Relaxed point defects in ErSb (Fm-3m)

Each is one defect in a periodic cell, named by the atoms that it adds and removes. Nearby atoms may have rearranged, and its site needn't be the most stable one. Unless it was free, the lattice is the bulk crystal's, which may come from another functional.

One interstitial H atom (Er16HSb16), relaxed in r2SCAN with the lattice free:
33
Lattice="-6.1341 6.1341 6.1341 -6.1341 -6.1341 6.1341 6.1341 -6.1341 6.1341" pbc="T T T"
Er -3.028 0.031 3.061
Er -3.163 -3.228 6.01
Sb -0.034 -3.111 6.127
Er 3.032 -3.093 6.145
Sb -3.046 -0.099 6.127
Er -6.112 0.031 6.145
Er 0.022 -0.043 6.072
Er -3.028 2.968 6.145
Sb -6.093 3.098 6.127
Sb -6.211 -2.994 6.245
Sb -6.093 -6.158 9.139
Sb -3.046 -3.111 9.139
Sb -0.077 -0.142 9.096
Sb -9.063 3.14 9.096
Sb 0.041 -6.233 9.214
Er 0.022 -3.167 9.195
Sb -9.18 -3.036 9.214
Sb -6.168 -0.024 9.214
Er -3.102 -0.043 9.195
Er -6.038 3.041 9.195
Er -3.028 -6.177 9.269
Er -6.112 -3.093 9.269
Er -9.298 0.093 9.331
H -10.704 1.499 10.737
Er -12.111 0.093 12.144
Er -3.028 -3.093 12.206
Sb -3.046 -6.158 12.336
Sb -6.093 -3.111 12.336
Er -6.038 -0.043 12.279
Sb -2.971 -0.024 12.261
Sb -9.063 -0.142 12.379
Sb -9.106 -3.111 15.348
Er -5.976 -3.228 15.465
